Relaxed point defects in GeAs2Se4 (R-3m)

Each is one defect in a periodic cell, named by the atoms that it adds and removes. Nearby atoms may have rearranged, and its site needn't be the most stable one. Unless it was free, the lattice is the bulk crystal's, which may come from another functional.

Ge in place of one As atom (As13Ge8Se28, charge +1), relaxed in r2SCAN+rVV10:
49
Lattice="-9.5497 -3.3081 0 -7.6397 6.6162 0 -1.9099 -1.1027 -12.5643" pbc="T T T"
Ge -5.739 -1.11 -12.55
Ge -9.555 -1.098 -12.536
Ge -15.271 2.195 -12.547
Se -7.641 0.004 -10.951
Se -3.832 -0.001 -10.959
Se -13.357 3.317 -10.955
Se -9.539 -3.32 -10.934
Se -15.276 0.016 -10.921
Se -11.454 -0.003 -10.939
Se -9.535 3.301 -10.944
Ge -11.434 4.424 -9.298
As -7.619 -2.24 -9.21
As -13.335 1.063 -9.174
As -9.525 1.095 -9.163
As -5.703 1.077 -9.177
As -7.602 4.38 -9.19
As -11.428 -2.227 -9.139
Se -13.314 -1.085 -7.761
Se -9.483 -1.111 -7.784
Se -5.606 -1.102 -7.838
Se -15.27 2.22 -7.797
Se -7.573 2.191 -7.769
Se -11.402 2.321 -7.85
Se -9.567 5.494 -7.837
Se -9.595 -3.326 -4.779
Se -7.723 -0.06 -4.776
Se -11.515 0.014 -4.78
Se -3.857 -0.017 -4.786
Se -13.485 3.295 -4.776
Se -9.595 3.292 -4.796
Se -5.732 3.306 -4.789
As -13.387 1.102 -3.402
As -9.574 1.131 -3.408
As -5.749 1.124 -3.396
As -11.507 4.439 -3.376
As -7.678 4.437 -3.402
As -11.501 -2.206 -3.338
As -7.677 -2.215 -3.339
Se -9.593 -1.104 -1.588
Se -5.731 -1.117 -1.618
Se -15.305 2.215 -1.585
Se -11.461 2.231 -1.593
Se -7.635 2.21 -1.616
Se -3.82 2.192 -1.643
Se -9.547 5.528 -1.648
Ge -11.463 0.014 -0.002
Ge -9.532 3.282 -0.017
Ge -5.74 3.287 -0.006
Ge -7.641 6.612 -0.02

Ge in place of one As atom (As13Ge8Se28, charge -1), relaxed in r2SCAN+rVV10:
49
Lattice="-9.5497 -3.3081 0 -7.6397 6.6162 0 -1.9099 -1.1027 -12.5643" pbc="T T T"
Ge -13.389 -1.135 -12.544
Ge -5.734 -1.115 -12.548
Ge -15.262 2.197 -12.533
Ge -7.655 2.218 -12.542
Se -15.277 0.005 -10.969
Se -11.455 0.007 -10.96
Se -7.628 -0.012 -10.952
Se -3.822 0.011 -10.961
Se -13.372 3.307 -10.959
Se -9.537 3.31 -10.959
Se -9.552 -3.306 -10.942
As -11.382 -2.259 -9.153
As -7.577 -2.188 -9.177
As -9.567 1.103 -9.168
Ge -11.427 4.394 -9.181
As -7.603 4.417 -9.166
As -13.306 1.063 -9.144
As -5.716 1.066 -9.146
Se -13.341 -1.116 -7.764
Se -9.495 -1.09 -7.795
Se -5.75 -1.033 -7.755
Se -11.413 2.123 -7.753
Se -15.184 2.223 -7.784
Se -7.618 2.252 -7.775
Se -9.411 5.566 -7.764
Se -9.581 -3.319 -4.787
Se -11.509 -0.031 -4.791
Se -7.704 -0.008 -4.793
Se -3.87 -0.008 -4.805
Se -13.421 3.307 -4.8
Se -9.622 3.298 -4.798
Se -5.789 3.294 -4.8
As -11.511 -2.198 -3.379
As -7.674 -2.201 -3.373
As -13.415 1.092 -3.384
As -9.586 1.103 -3.387
As -5.763 1.094 -3.386
As -11.497 4.388 -3.392
As -7.663 4.436 -3.378
Se -9.559 -1.091 -1.651
Se -5.737 -1.085 -1.652
Se -15.293 2.206 -1.664
Se -11.476 2.224 -1.66
Se -7.649 2.209 -1.651
Se -3.821 2.218 -1.67
Se -9.552 5.518 -1.648
Ge -7.638 0.004 -0.018
Ge -9.556 3.299 -0.007
Ge -7.651 6.609 0
